Relaxed structures: amorphous SiO2/HfO2 with an oxide layer of 75% Na and 25% B

Each slab has the added oxide between SiO2 below and HfO2 above. Learned potentials melted, quenched and relaxed it. DFT then relaxed only its middle, for up to 12 steps.

A slab (B2Hf24Na6O102Si24), relaxed in r2SCAN:
158
Lattice="10.5 0 0 0 10.5 0 0 0 28" pbc="T T F"
O 8.869 8.301 5.129
O 10.175 5.834 5.25
O 0.759 0.532 5.386
O 0.396 3.266 5.432
O 6.502 7.397 5.376
O 6.655 10.052 5.379
O 6.299 2.237 5.515
O 8.28 4 5.53
O 0.887 8.255 5.691
Si 10.03 7.358 5.817
Si 7.415 8.677 5.773
Si 9.808 4.388 5.925
O 5.803 4.938 5.928
Si 6.811 3.659 6.122
Si 0.844 1.93 6.237
Si 6.358 0.833 6.36
Si 0.954 9.727 6.372
Si 6.037 6.415 6.571
O 2.39 1.992 6.8
O 2.43 9.941 7.04
O 4.859 0.7 7.076
O 4.779 7.23 7.213
O 7.738 0.859 7.259
O 10.222 1.77 7.436
O 9.678 7.114 7.38
O 7.6 8.695 7.415
O 10.159 9.803 7.394
Si 3.263 0.778 7.51
O 9.866 4.404 7.539
O 6.827 3.411 7.718
O 7.197 6.24 7.73
Si 9.21 0.554 7.906
Si 8.287 7.394 8.148
O 2.878 5.903 8.28
O 4.265 3.652 8.537
Na 5.465 9.406 8.482
Si 3.914 7.117 8.556
O 1.61 3.817 8.796
Si 5.804 3.301 8.97
Si 0.071 4.304 8.983
O 3.284 0.875 9.091
Si 3.01 4.495 9.075
O 3.192 8.433 9.098
O 5.926 1.774 9.404
O 8.945 0.391 9.517
O 0.015 5.75 9.697
O 5.027 6.662 9.703
O 8.602 7.548 9.709
O 10.011 3.165 9.957
O 0.67 8.282 10.102
O 6.1 4.334 10.187
Si 10.084 7.136 10.395
O 5.95 9.826 10.463
O 3.476 4.736 10.628
Si 2.274 8.42 10.553
Si 2.979 0.897 10.697
Si 5.871 0.861 10.761
Si 4.975 5.396 10.75
O 1.852 1.999 10.953
Si 8.704 0.62 11.145
O 2.45 9.941 11.109
Si 0.402 2.684 11.3
O 4.406 1.264 11.441
Na 6.876 8.145 11.372
O 7.266 1.336 11.513
O 2.693 7.253 11.479
O 9.895 1.491 11.774
O 9.735 6.871 11.938
O 8.74 9.712 12.014
O 5.367 5.727 12.237
O 0.529 3.872 12.298
Na 2.007 5.484 12.551
Na 8.911 3.77 13.083
O 7.42 6.843 13.195
Si 9.037 7.009 13.403
B 9.048 9.724 13.399
Si 6.037 6.073 13.688
O 9.306 8.497 13.983
O 9.068 0.339 14.128
O 9.572 5.83 14.319
O 4.975 7.081 14.332
O 6.341 4.777 14.556
Na 4.89 0.968 14.978
B 4.764 8.26 15.023
O 9.536 3.163 15.106
O 5.841 9.066 15.304
O 3.489 8.545 15.421
Hf 8.866 1.417 15.809
O 4.126 3.051 15.755
O 7.013 2.088 15.962
Hf 9.743 4.863 16.06
Hf 5.959 3.777 16.352
O 8.259 10.143 16.817
O 1.158 4.67 16.856
O 10.115 6.776 16.928
O 4.454 0.06 17.024
O 7.914 4.827 16.985
O 4.484 5.217 17.034
O 0.998 9.715 17.143
Hf 2.947 3.819 17.197
Hf 2.993 9.037 17.293
Hf 6.36 9.403 17.269
O 10.058 1.767 17.427
Hf 9.602 8.758 17.657
O 7.638 7.875 17.772
O 4.869 8.095 17.902
O 5.4 2.816 18.14
O 2.55 2.133 18.189
O 2.447 7.342 18.233
Hf 0.894 0.798 18.526
Hf 0.83 6.131 18.597
Hf 8.117 6.121 18.64
Hf 4.45 1.187 18.677
Hf 4.384 6.326 18.66
Na 7.826 1.931 18.795
O 6.133 10.462 19.013
O 2.741 4.94 19.054
O 9.741 4.868 19.078
O 6.234 5.485 19.108
O 9.842 10.143 19.129
O 2.768 10.224 19.069
O 9.834 7.484 19.196
O 4.471 0.947 20.745
O 0.968 0.952 20.746
O 7.976 0.951 20.749
O 0.972 6.202 20.758
O 4.474 6.197 20.754
O 7.979 6.2 20.753
O 4.471 3.671 20.943
O 7.976 3.674 20.948
O 0.976 8.922 20.946
O 4.476 8.92 20.94
O 7.98 8.922 20.943
O 0.975 3.675 20.954
Hf 2.724 4.789 21.241
Hf 6.224 4.788 21.235
Hf 9.726 4.791 21.242
Hf 2.726 10.037 21.225
Hf 6.228 10.038 21.229
Hf 9.727 10.041 21.232
Hf 0.973 2.199 22.336
Hf 4.472 2.2 22.331
Hf 7.974 2.202 22.335
Hf 0.976 7.456 22.341
Hf 4.477 7.454 22.335
Hf 7.978 7.454 22.336
O 2.721 0.906 22.697
O 6.223 0.907 22.702
O 9.724 0.909 22.706
O 2.726 6.161 22.712
O 6.229 6.158 22.706
O 9.725 6.161 22.716
O 2.725 3.348 22.768
O 6.22 3.348 22.758
O 9.723 3.351 22.768
O 2.729 8.603 22.759
O 6.227 8.6 22.757
O 9.727 8.605 22.763

A slab (B2Hf24Na6O102Si24), relaxed in r2SCAN:
158
Lattice="10.5 0 0 0 10.5 0 0 0 28" pbc="T T F"
O 4.819 0.511 5.229
O 2.461 5.691 5.393
O 5.513 8.206 5.381
O 7.657 6.452 5.534
O 1.726 8.403 5.496
O 7.354 10.024 5.497
O 10.147 10.12 5.469
O 2.208 0.648 5.557
O 3.628 3.132 5.583
O 5.112 5.533 5.57
O 10.402 6.494 5.763
Si 5.764 9.775 5.824
Si 3.611 1.467 5.906
Si 3.704 4.766 5.996
Si 6.106 6.777 5.973
Si 1.471 6.856 6.03
Si 1.202 9.896 5.976
Si 8.765 9.824 6.314
Si 8.962 6.721 6.505
O 8.879 8.307 6.91
O 5.441 9.821 7.431
O 8.666 0.412 7.503
O 3.866 1.414 7.506
O 3.632 4.993 7.616
O 1.766 6.825 7.639
O 6.324 6.992 7.578
O 1.096 9.805 7.58
O 8.414 3.063 7.651
O 8.94 5.704 7.784
Si 5.03 0.634 8.323
Si 7.987 1.631 8.3
O 6.371 1.542 8.373
Si 3.048 6.274 8.461
Si 8.961 4.293 8.581
O 4.09 7.516 8.659
Si 0.085 0.268 8.839
O 0.04 3.918 8.942
Si 5.685 7.406 8.998
O 1.13 1.456 9.203
O 9.173 1.299 9.433
O 6.199 8.768 9.67
O 4.377 0.426 9.771
O 8.059 4.419 9.884
O 10.46 9.539 9.886
Si 0.749 2.842 10.001
O 2.689 5.887 9.978
O 6.091 6.193 10.008
O 2.183 3.429 10.463
Na 0.062 6.249 10.546
Si 7.217 5.406 10.866
Si 4.846 1.001 11.224
O 5.091 2.571 11.17
Si 2.543 4.802 11.266
Si 6.288 9.121 11.287
O 10.407 2.684 11.378
O 6.234 0.244 11.52
O 8.37 6.344 11.519
Si 0.114 9.524 11.508
O 7.852 8.884 11.58
Na 3.178 7.611 11.681
O 1.721 9.624 11.816
O 6.558 4.535 11.999
O 10.175 8.053 12.029
O 3.943 4.662 12.073
O 1.445 5.515 12.13
O 5.218 8.342 12.128
O 9.876 0.245 12.247
O 3.793 0.613 12.371
Si 5.228 3.693 12.354
Si 8.597 7.725 12.375
Si 10.396 1.739 12.708
Si 2.373 0.147 12.92
O 1.457 1.454 13.142
O 5.459 2.999 13.777
O 9.55 2.322 13.908
O 8.231 7.741 13.902
Na 0.737 6.1 14.138
O 2.577 9.85 14.305
Na 5.127 8.576 14.363
Na 6.987 1.069 14.511
O 6.075 5.687 14.63
O 9.144 5.233 14.877
O 0.811 8.271 14.905
B 1.781 9.128 15.221
Hf 7.659 6.56 15.438
O 3.583 3.954 15.508
O 5.225 0.007 15.589
Hf 9.429 3.486 15.607
Hf 5.549 4 15.59
Na 3.429 1.461 15.733
O 7.538 2.848 15.879
O 0.768 3.031 16.339
O 6.309 7.954 16.332
O 1.318 6.023 16.389
O 2.091 9.289 16.54
O 7.724 0.089 16.748
O 6.818 5.364 16.974
Hf 0.365 7.706 16.983
Hf 2.414 4.516 17.055
O 9.836 9.473 17.078
B 9.025 0.013 17.201
O 9.083 6.752 17.17
Hf 5.832 9.884 17.232
O 5.483 2.679 17.256
O 9.41 1.258 17.764
O 2.795 2.51 17.756
O 9.133 3.806 17.755
O 4.076 5.297 17.783
Hf 5.396 6.744 17.779
Hf 7.525 2.337 17.926
O 4.389 8.404 18.038
O 4.108 0.311 18.158
Hf 0.731 2.293 18.252
Hf 8.201 5.495 18.528
Hf 2.651 9.38 18.494
O 1.36 7.809 18.744
Hf 4.418 2.084 18.813
O 1.471 0.508 18.948
O 6.438 0.855 18.889
O 1.252 4.074 18.916
O 6.888 3.951 19.045
O 6.869 7.134 18.982
O 2.872 2.269 20.58
O 8.124 2.27 20.598
O 2.867 5.768 20.58
O 8.12 5.773 20.598
O 2.873 9.282 20.581
O 8.128 9.279 20.599
O 0.342 2.269 20.785
O 5.598 2.272 20.79
O 0.339 5.769 20.781
O 5.594 5.773 20.784
O 0.345 9.271 20.786
O 5.599 9.274 20.79
Hf 1.459 0.521 21.067
Hf 6.714 0.523 21.084
Hf 1.456 4.019 21.064
Hf 6.71 4.022 21.08
Hf 1.454 7.52 21.063
Hf 6.709 7.523 21.081
Hf 4.119 2.271 22.171
Hf 9.376 2.267 22.181
Hf 4.118 5.771 22.169
Hf 9.374 5.768 22.18
Hf 4.122 9.274 22.169
Hf 9.379 9.27 22.181
O 2.828 0.526 22.542
O 2.825 4.023 22.537
O 2.825 7.524 22.532
O 0.026 0.519 22.601
O 5.268 0.521 22.603
O 8.082 0.522 22.56
O 0.021 4.018 22.599
O 5.264 4.024 22.598
O 8.078 4.021 22.554
O 0.021 7.516 22.596
O 5.264 7.522 22.6
O 8.079 7.522 22.554

A slab (B2Hf24Na6O102Si24), relaxed in r2SCAN:
158
Lattice="10.5 0 0 0 10.5 0 0 0 28" pbc="T T F"
O 3.032 5.545 5.214
O 1.016 7.548 5.249
O 3.666 2.724 5.291
O 10.329 9.98 5.44
O 8.821 7.913 5.516
O 6.169 8.656 5.639
O 4.324 0.111 5.676
O 1.853 0.997 5.822
O 9.912 2.078 5.936
O 6.963 6.157 5.879
Si 2.386 6.914 5.896
O 3.54 8.05 5.877
Si 10.304 8.427 5.918
Si 3.625 4.202 5.981
Si 3.38 1.358 6.143
Si 7.364 7.682 6.183
Si 4.714 9.126 6.221
Si 0.332 0.782 6.258
O 5.187 4.408 6.348
O 7.902 3.769 6.368
O 10.488 4.592 6.66
Si 6.7 4.818 6.725
Si 9.413 3.357 6.803
O 2.556 3.998 7.204
O 1.871 6.428 7.38
O 10.494 8.426 7.548
Si 1.29 4.928 7.616
O 3.558 1.579 7.75
O 7.48 7.823 7.782
O 4.841 9.188 7.822
O 0.295 0.471 7.861
O 6.757 5.049 8.337
O 9.469 2.91 8.364
Si 10.331 9.633 8.637
O 8.72 9.799 8.944
Si 4.412 2.047 9.041
O 4.723 3.605 8.964
O 5.639 0.899 9.055
O 0.853 4.634 9.126
Si 7.792 8.464 9.184
Si 5.199 9.822 9.257
Na 7.909 1.628 9.549
Si 6.018 4.356 9.62
Si 10.333 3.488 9.741
O 6.446 9.011 9.882
O 8.511 7.313 10.064
O 0.428 9.374 10.122
O 0.849 2.28 10.314
O 3.992 9.751 10.346
O 6.762 3.26 10.44
O 3.716 1.846 10.473
O 5.391 5.649 10.479
O 9.425 3.924 10.913
Si 3.728 0.514 11.421
Si 8.427 7.456 11.684
Si 10.308 9.578 11.655
O 2.16 0.437 11.842
Si 1.01 1.589 11.763
Na 2.638 7.54 11.772
O 8.779 9.048 11.857
O 10.192 0.646 12.022
Si 5.72 6.036 11.992
O 6.98 7.007 12.146
Na 6.166 2.303 12.318
O 4.736 0.581 12.615
O 9.496 6.667 12.569
O 0.738 8.634 12.6
Na 10.195 4.475 12.83
O 5.949 4.606 12.778
O 4.579 6.92 12.795
O 1.25 2.598 13.02
O 1.325 6.173 13.427
Si 0.237 7.301 13.471
B 1.213 2.608 14.429
Si 6.105 4.584 14.39
Si 4.702 7.129 14.463
O 7.517 5.409 14.629
Na 4.299 0.384 14.768
O 4.861 5.513 14.876
O 10.129 7.833 14.877
O 10.477 2.915 14.963
O 3.313 7.722 15.024
O 5.999 7.934 14.976
O 6.253 3.147 15.068
Na 2.377 5.362 15.094
O 2.34 2.452 15.188
B 8.012 5.549 15.858
O 8.163 6.722 16.532
O 8.269 4.432 16.671
O 4.664 1.588 16.783
O 1.269 6.845 16.817
Hf 10.088 8.113 16.81
O 1.25 9.368 16.845
Hf 9.99 3.037 16.902
O 1.292 4.213 16.913
O 8.197 9.26 16.902
O 4.69 9.406 16.862
O 4.71 6.875 17.038
Hf 6.373 8.105 16.973
Hf 6.304 2.784 17.143
O 4.586 4.044 17.091
Hf 2.981 7.998 17.074
O 8.375 1.794 17.22
Hf 2.893 2.796 17.206
O 0.747 1.689 17.52
Hf 8.073 0.107 18.384
Hf 4.686 0.208 18.38
Hf 1.208 5.536 18.422
Hf 1.31 0.052 18.461
Hf 4.703 5.494 18.467
Hf 8.241 5.576 18.506
O 9.896 6.758 18.476
O 2.966 1.321 18.602
O 6.376 1.335 18.603
O 6.565 6.66 18.567
O 2.933 6.61 18.674
O 6.541 4.088 18.8
O 9.893 4.112 18.811
O 6.436 9.345 18.83
O 9.94 9.679 18.833
O 2.87 4.081 18.927
O 2.971 9.297 18.857
O 1.191 0.008 20.547
O 4.698 0.01 20.541
O 1.187 5.256 20.547
O 4.697 5.255 20.543
O 8.193 5.255 20.547
O 8.201 0.004 20.55
O 1.191 2.731 20.735
O 4.694 2.734 20.736
O 8.192 2.727 20.736
O 1.196 7.983 20.738
O 4.699 7.985 20.727
O 8.201 7.98 20.738
Hf 2.942 3.851 21.029
Hf 6.446 3.852 21.03
Hf 9.941 3.85 21.029
Hf 2.948 9.103 21.025
Hf 6.452 9.103 21.025
Hf 9.948 9.103 21.036
Hf 1.194 1.267 22.128
Hf 4.696 1.268 22.125
Hf 8.194 1.266 22.131
Hf 1.192 6.517 22.127
Hf 4.695 6.52 22.12
Hf 8.194 6.515 22.128
O 2.943 5.231 22.493
O 6.446 5.229 22.499
O 9.943 5.226 22.499
O 2.949 7.67 22.55
O 2.95 10.479 22.492
O 6.446 10.479 22.494
O 9.949 10.478 22.507
O 2.943 2.42 22.555
O 6.443 2.42 22.56
O 9.942 2.418 22.556
O 6.443 7.671 22.55
O 9.945 7.668 22.563

A slab (B2Hf24Na6O102Si24), relaxed in r2SCAN:
158
Lattice="10.5 0 0 0 10.5 0 0 0 28" pbc="T T F"
O 9.397 2.346 5.12
O 8.346 4.826 5.127
O 0.727 4.237 5.153
Si 9.644 3.925 5.521
O 1.41 1.772 5.589
O 10.32 10.194 5.61
O 6.551 6.678 5.733
O 3.377 3.662 5.797
Si 10.37 1.303 5.906
Si 1.814 3.294 6
O 2.364 9.515 6.114
Si 7.235 5.285 6.243
O 4.699 8.564 6.339
O 6.019 4.172 6.388
Si 0.819 9.331 6.565
O 4.219 6.012 6.658
Si 5.361 7.169 6.725
Si 4.443 4.417 6.781
O 0.429 7.787 6.894
O 9.6 4.135 7.108
Si 3.451 9.07 7.243
O 9.992 1.498 7.487
O 1.483 3.366 7.598
O 7.773 5.666 7.753
O 2.749 7.837 8.08
O 0.869 9.965 8.065
Si 0.24 4.218 8.227
Si 1.226 7.245 8.242
O 4.053 10.207 8.246
O 4.112 3.984 8.305
O 0.948 5.666 8.338
O 5.928 7.349 8.253
Na 2.884 1.614 8.62
Si 10.428 0.563 8.741
Si 7.321 6.733 8.88
O 8.215 8.085 8.989
O 6.508 10.173 9.215
O 9.094 0.006 9.395
O 0.567 7.909 9.555
O 10.339 3.673 9.659
Si 7.896 9.494 9.731
Si 4.964 10.227 9.681
O 0.849 1.303 9.829
Si 3.721 4.169 9.888
O 2.404 3.233 10.172
O 7.368 5.884 10.231
O 3.315 5.679 10.255
O 4.507 1.127 10.363
Si 0.883 2.779 10.55
O 4.95 3.595 10.749
O 4.751 9.075 10.791
Si 0.931 8.171 11.109
O 2.251 9.094 11.249
O 7.788 9.254 11.313
Si 4.945 2.179 11.61
O 1.245 6.691 11.673
Si 7.872 5.63 11.782
Si 2.728 6.062 11.753
O 10.288 8.94 11.913
O 8.784 4.318 12.011
Si 3.658 8.775 12.014
O 0.431 2.785 12.051
O 8.681 6.956 12.184
O 6.269 1.773 12.341
O 3.717 7.182 12.341
Si 8.799 8.545 12.432
O 2.529 4.718 12.572
O 6.464 5.55 12.568
O 3.734 2.396 12.693
Na 6.272 9.922 12.785
Si 9.661 3.308 13.002
O 3.926 9.615 13.322
O 8.876 1.979 13.455
Si 3.396 3.742 13.543
B 6.044 4.694 13.534
O 4.701 4.659 13.84
O 8.39 9.125 13.838
O 6.864 3.922 14.24
O 10.254 4.07 14.268
Hf 7.146 1.944 14.455
O 5.902 8.004 14.464
O 6.001 0.416 14.746
O 2.62 3.503 14.894
O 9.076 6.728 14.999
Hf 4.673 9.501 15.291
Hf 7.534 8.052 15.473
Na 4.767 6.17 15.646
Na 8.375 4.689 15.715
Na 1.06 10.457 15.703
Hf 0.992 3.939 15.897
B 10.047 6.852 15.93
O 3.359 0.305 16.175
O 0.33 5.796 16.329
O 3.647 8.068 16.303
O 0.156 2.203 16.356
O 7.432 2.348 16.366
O 6.96 6.439 16.588
O 10.123 8.08 16.587
O 6.534 9.255 16.791
O 4.266 2.738 17.328
O 3.73 5.747 17.661
O 1.569 3.804 17.902
O 0.599 10.415 17.944
Hf 3.807 0.901 17.965
O 8.415 4.406 18.041
Hf 3.623 7.682 18.22
Hf 0.33 1.87 18.268
Hf 7.222 2.8 18.264
Hf 7.187 5.925 18.446
O 4.457 9.575 18.437
Hf 3.656 4.056 18.541
Hf 10.272 8.698 18.501
Na 0.074 5.382 18.611
O 8.527 9.61 18.618
O 5.84 4.349 18.709
Hf 6.577 9.558 18.77
O 5.83 1.173 18.858
O 1.754 7.453 18.938
O 2.241 1.624 19.027
O 8.938 1.884 18.988
O 8.925 6.974 19.032
O 5.651 7.346 19.006
O 0.205 3.167 20.628
O 3.711 3.163 20.626
O 7.211 3.165 20.627
O 0.203 8.418 20.64
O 3.71 8.415 20.638
O 7.212 8.417 20.639
O 0.212 0.638 20.826
O 3.712 0.636 20.823
O 7.213 0.636 20.826
O 0.213 5.891 20.834
O 3.713 5.889 20.829
O 7.215 5.89 20.831
Hf 1.962 1.752 21.109
Hf 5.464 1.751 21.109
Hf 8.962 1.754 21.112
Hf 1.963 7.004 21.123
Hf 5.465 7.003 21.123
Hf 8.962 7.007 21.126
Hf 0.213 4.415 22.215
Hf 3.713 4.414 22.212
Hf 7.214 4.414 22.214
Hf 0.211 9.671 22.222
Hf 3.713 9.67 22.218
Hf 7.213 9.669 22.221
O 1.964 0.317 22.64
O 5.461 0.316 22.641
O 8.963 0.318 22.643
O 1.962 3.121 22.58
O 5.463 3.12 22.581
O 8.961 3.122 22.586
O 1.966 5.562 22.646
O 5.463 5.561 22.645
O 8.964 5.563 22.647
O 1.96 8.375 22.593
O 5.462 8.374 22.595
O 8.96 8.375 22.601

A slab (B2Hf24Na6O102Si24), relaxed in r2SCAN:
158
Lattice="10.5 0 0 0 10.5 0 0 0 28" pbc="T T F"
O 9.19 0.723 5.105
O 6.332 1.3 5.085
O 3.861 0.31 5.248
O 1.359 10.039 5.331
O 3.289 8.157 5.512
O 3.444 5.372 5.664
Si 7.74 1.018 5.859
Si 4.929 1.329 5.938
Si 2.856 9.693 5.894
Si 10.483 0.13 5.977
O 4.402 2.863 6.019
Si 3.821 6.833 6.291
O 5.456 6.79 6.308
Si 3.469 4.04 6.614
O 7.414 4.981 6.578
O 7.447 10.14 6.641
O 1.947 3.514 6.664
O 8.003 7.577 6.674
O 0.426 1.409 6.847
O 7.867 2.301 6.846
O 9.841 3.925 6.812
O 9.927 9.384 6.85
Si 6.879 6.454 7.003
Si 0.567 2.962 7.238
Si 8.284 3.799 7.273
Si 8.409 9.022 7.279
O 5.157 0.792 7.472
O 3.045 9.826 7.524
O 3.082 6.84 7.769
O 3.98 4.497 8.119
O 5.314 8.679 8.292
Si 4.472 10.071 8.298
O 6.716 6.516 8.622
O 0.556 2.949 8.856
O 8.104 3.951 8.865
O 8.279 9.181 8.871
Si 3.492 5.814 8.986
Si 5.776 7.584 9.41
O 8.695 6.417 9.809
O 4.198 10.308 9.845
O 2.206 5.694 9.927
O 4.545 6.693 9.892
Si 8.417 8.009 10.004
O 2.232 1.464 10.198
Si 7.945 4.918 10.201
Si 0.941 2.447 10.363
Na 1.461 7.77 10.359
O 6.405 4.471 10.647
O 6.832 8.044 10.602
O 9.762 8.617 10.67
Si 3.615 0.944 10.849
O 4.798 2.053 10.877
O 10.157 1.648 10.98
O 3.826 4.393 11.173
O 1.385 3.609 11.393
Si 5.183 3.583 11.372
Si 2.189 5.044 11.502
O 8.713 4.904 11.66
O 0.706 5.983 11.766
O 3.252 0.149 12.226
O 3.324 7.946 12.223
Si 9.968 8.853 12.276
Si 9.546 1.314 12.47
Si 9.808 5.832 12.526
O 1.055 9.076 12.456
O 9.165 10.204 12.626
O 8.142 2.112 12.676
Na 6.749 7.081 12.781
O 9.276 7.442 12.776
O 5.715 3.279 12.887
O 2.838 5.711 12.914
Si 2.646 9.269 12.905
B 3.652 6.831 13.053
O 0.155 1.66 13.542
Si 6.908 2.449 13.683
O 4.684 6.871 13.897
O 9.826 5.232 13.992
O 6.306 1.031 14.223
O 6.526 9.216 14.498
O 2.877 9.252 14.454
O 7.191 3.383 14.935
Na 5.067 4.625 14.995
B 6.84 10.451 14.974
Na 4.117 1.027 15.066
O 6.933 6.148 15.065
Hf 0.839 2.016 15.391
O 2.546 3.022 15.432
Na 1.171 5.82 15.367
Hf 8.488 4.928 15.553
Hf 5.88 7.724 15.647
O 9.787 3.281 15.884
O 1.288 0.198 16.044
O 7.547 0.18 16.116
Hf 2.513 9.15 16.512
O 4.411 9.922 16.702
O 9.614 6.006 16.826
O 4.274 7.368 16.761
O 1.338 7.597 16.797
Na 6.844 2.339 17.052
O 7.345 7.952 17.054
O 4.567 2.079 17.221
O 1.009 2.321 17.414
Hf 2.94 3.299 17.483
O 7.826 4.417 17.521
O 4.285 4.744 17.717
O 1.399 4.792 17.764
Hf 10.014 3.76 17.921
Hf 7.856 9.692 17.898
O 9.714 10.247 18.099
Hf 4.325 0.519 18.426
Hf 0.696 6.607 18.435
O 2.437 10.049 18.409
Hf 8.079 6.245 18.543
Hf 0.772 0.75 18.648
Hf 4.33 6.466 18.56
O 6.3 0.124 18.656
O 9.461 7.687 19.013
O 2.766 2.086 19.11
O 9.728 2.233 19.127
O 6.179 7.03 19.092
O 2.581 7.242 19.113
O 9.702 5.181 19.229
O 0.89 0.928 20.727
O 4.387 0.929 20.729
O 7.889 0.928 20.728
O 0.891 6.179 20.731
O 4.388 6.178 20.732
O 7.886 6.18 20.732
O 0.888 3.45 20.92
O 4.388 3.451 20.924
O 7.889 3.451 20.922
O 0.888 8.7 20.922
O 4.391 8.703 20.921
O 7.887 8.7 20.925
Hf 2.638 2.333 21.212
Hf 6.138 2.333 21.212
Hf 9.638 2.333 21.212
Hf 2.639 7.583 21.215
Hf 6.137 7.582 21.218
Hf 9.638 7.582 21.216
Hf 0.889 4.916 22.31
Hf 4.388 4.917 22.313
Hf 7.888 4.917 22.311
Hf 0.889 10.167 22.308
Hf 4.39 10.167 22.31
Hf 7.889 10.166 22.311
O 2.637 0.957 22.685
O 6.139 0.951 22.68
O 9.638 0.952 22.681
O 2.636 3.765 22.739
O 6.139 3.761 22.741
O 9.639 3.763 22.739
O 2.638 6.207 22.688
O 6.135 6.202 22.687
O 9.639 6.204 22.685
O 2.64 9.017 22.738
O 6.138 9.011 22.746
O 9.639 9.013 22.743

A slab (B2Hf24Na6O102Si24), relaxed in r2SCAN:
158
Lattice="10.5 0 0 0 10.5 0 0 0 28" pbc="T T F"
O 3.067 4.83 5.16
O 4.667 7.1 5.229
O 5.625 4.54 5.28
O 2.52 8.545 5.356
O 5.421 1.825 5.541
O 1.335 2.779 5.57
O 0.708 10.421 5.613
Si 4.436 5.567 5.674
O 0.04 7.7 5.69
O 4.965 9.688 5.673
O 9.241 5.176 5.801
O 7.597 3.036 6.04
Si 4.02 8.399 5.965
O 3.071 0.876 6.062
Si 5.995 3.208 6.145
Si 1.106 8.886 6.073
Si 1.522 1.25 6.176
Si 2.011 4.146 6.202
Si 4.64 0.647 6.307
Si 10.241 6.297 6.468
O 1.077 5.396 6.656
Si 8.636 4.002 6.77
O 4.352 5.691 7.295
O 9.753 3.099 7.511
O 2.792 3.655 7.556
O 3.855 8.33 7.595
O 1.115 1.322 7.721
O 5.402 3.393 7.67
O 1.316 8.785 7.7
O 5.012 0.699 7.891
O 7.817 4.798 7.926
O 9.558 6.74 7.888
Si 4.153 4.334 8.154
Si 10.461 2.067 8.529
Si 2.661 8.774 8.617
Si 8.626 5.834 8.856
O 9.442 1.02 9.226
O 3.089 10.167 9.282
Si 4.471 0.507 9.434
O 7.403 6.837 9.361
Na 8.915 9.172 9.609
O 0.649 2.952 9.697
O 4.025 4.498 9.699
O 2.443 7.744 9.84
O 9.428 5.517 10.2
O 4.964 7.491 10.248
O 4.021 1.776 10.327
O 5.656 10.294 10.302
Si 6.398 6.888 10.628
Si 8.91 1.547 10.758
O 8.173 2.954 10.775
O 8.095 0.175 11.127
Si 3.515 7.569 11.076
Si 4.4 4.902 11.171
O 5.972 5.391 11.222
Si 0.706 2.856 11.326
Si 6.526 0.339 11.582
O 10.282 1.55 11.711
O 3.363 6.008 11.657
O 7.202 7.698 11.742
Si 9.553 5.296 11.83
Si 3.712 2.12 11.923
O 2.173 2.684 11.874
O 6.145 1.816 11.972
O 0.227 4.211 12.02
O 4.455 3.641 12.165
O 3.503 8.468 12.323
O 10.085 6.69 12.501
O 8.247 4.88 12.647
Hf 6.731 3.603 12.829
O 6.438 9.874 12.876
O 3.805 1.25 13.239
Si 7.189 8.473 13.184
O 8.751 8.68 13.592
Na 4.424 9.753 13.733
Na 4.239 6.649 13.782
Si 9.814 7.445 13.917
Na 0.878 10.367 14.131
O 6.241 7.711 14.244
O 5.716 4.701 14.294
Na 3.265 3.592 14.437
O 7.228 2.661 14.473
O 0.66 8.085 14.511
O 9.065 6.525 15.027
O 2.809 9.542 15.242
O 2.74 6.017 15.288
Hf 6.448 3.737 15.886
B 3.231 0.059 15.984
O 10.419 1.981 16.013
Hf 2.121 7.651 15.953
Hf 6.289 7.503 16.23
O 2.579 1.228 16.259
B 9.935 3.214 16.26
O 4.524 3.22 16.432
O 7.33 9.139 16.385
O 0.225 4.346 16.455
O 4.354 7.733 16.54
O 8.59 3.586 16.594
O 4.444 0.02 16.733
O 7.041 5.666 16.781
Hf 9.239 6.003 16.913
O 0.691 9.742 16.923
Na 3.896 5.389 17.171
O 0.583 6.847 17.157
Hf 0.935 1.112 17.629
Hf 4.186 1.836 17.809
O 6.438 2.724 17.99
O 8.976 7.715 18.132
O 2.281 2.732 18.185
O 2.458 8.208 18.169
Hf 4.283 9.047 18.272
Hf 7.643 9.375 18.278
Hf 1.044 4.267 18.378
O 6.087 7.992 18.382
Hf 0.4 8.53 18.414
O 10.075 2.425 18.563
Hf 8.267 3.173 18.616
O 5.947 0.091 18.818
O 2.761 0.308 18.779
O 9.46 4.996 18.788
O 9.546 10.314 18.806
O 2.46 5.428 18.868
O 0.801 4.07 20.439
O 4.298 4.068 20.441
O 7.798 4.069 20.439
O 0.8 9.32 20.437
O 4.298 9.318 20.438
O 7.8 9.319 20.436
O 0.801 1.347 20.632
O 4.301 1.346 20.633
O 7.8 1.346 20.631
O 0.801 6.596 20.633
O 4.3 6.595 20.636
O 7.801 6.595 20.632
Hf 2.55 0.233 20.922
Hf 6.049 0.233 20.921
Hf 9.55 0.234 20.921
Hf 2.549 5.482 20.924
Hf 6.05 5.482 20.924
Hf 9.551 5.483 20.923
Hf 0.801 2.818 22.022
Hf 4.3 2.818 22.023
Hf 7.8 2.818 22.022
Hf 0.8 8.07 22.022
Hf 4.301 8.068 22.023
Hf 7.801 8.069 22.02
O 2.551 1.671 22.447
O 6.05 1.673 22.447
O 9.55 1.671 22.445
O 2.547 4.113 22.399
O 6.05 4.114 22.398
O 9.55 4.112 22.395
O 2.55 6.922 22.448
O 6.052 6.924 22.446
O 9.55 6.922 22.447
O 2.548 9.364 22.396
O 6.051 9.364 22.395
O 9.548 9.363 22.393
